Relaxed point defects in Fe3Pd4 (C2/m)

Each is one defect in a periodic cell, named by the atoms that it adds and removes. Nearby atoms may have rearranged, and its site needn't be the most stable one. Unless it was free, the lattice is the bulk crystal's, which may come from another functional.

One interstitial H atom (Fe18HPd24, net moment 63.2 μB), relaxed in r2SCAN with the lattice free:
43
Lattice="-8.711 0 -0.1776 -3.7652 -5.7186 -5.9746 24.9523 0 12.3043" pbc="T T T"
Pd -7.073 -3.817 -3.608
Pd -1.002 -3.822 -2.476
Pd -7.966 -1.908 -1.739
Pd 0.748 -5.715 -1.57
Pd -3.609 -3.82 -1.639
Fe -1.849 -1.908 -0.892
Fe 2.503 -3.815 -0.81
Fe -4.332 -1.908 -0.105
Fe 0.023 -3.813 -0.016
Fe -2.456 -0.002 0.782
Fe 1.901 -5.682 0.855
Fe 1.894 -1.908 0.866
Fe 6.255 -3.814 0.959
Pd -5.058 -0.005 1.441
Pd -0.703 -1.908 1.532
Pd 3.653 -3.811 1.618
Pd 8.002 -5.71 1.712
Pd 5.403 -5.718 2.544
Pd 5.402 -1.908 2.542
Pd 1.045 -0.004 2.457
Pd 9.756 -3.813 2.635
Pd 2.762 -1.908 3.488
Pd 7.123 -3.814 3.58
Pd 7.123 -0.003 3.58
Pd 11.474 -5.713 3.676
Pd 8.87 -1.908 4.508
Pd 13.225 -3.82 4.582
Pd 17.578 -5.715 4.691
Fe 6.267 -1.908 5.142
Fe 10.627 -3.811 5.256
Fe 10.627 -0.006 5.256
Fe 12.459 -1.908 6.109
Fe 8.15 -0.002 6.052
Fe 16.861 -3.815 6.23
Fe 10.025 -1.908 6.933
Fe 14.377 -3.853 7.007
H 14.206 -1.908 6.986
Pd 16.151 -1.908 7.785
Pd 20.479 -3.825 7.864
Pd 13.505 -1.908 8.658
Pd 19.591 -1.908 9.736
Fe 18.744 -0.002 11.317
Fe 16.264 -0.004 12.11
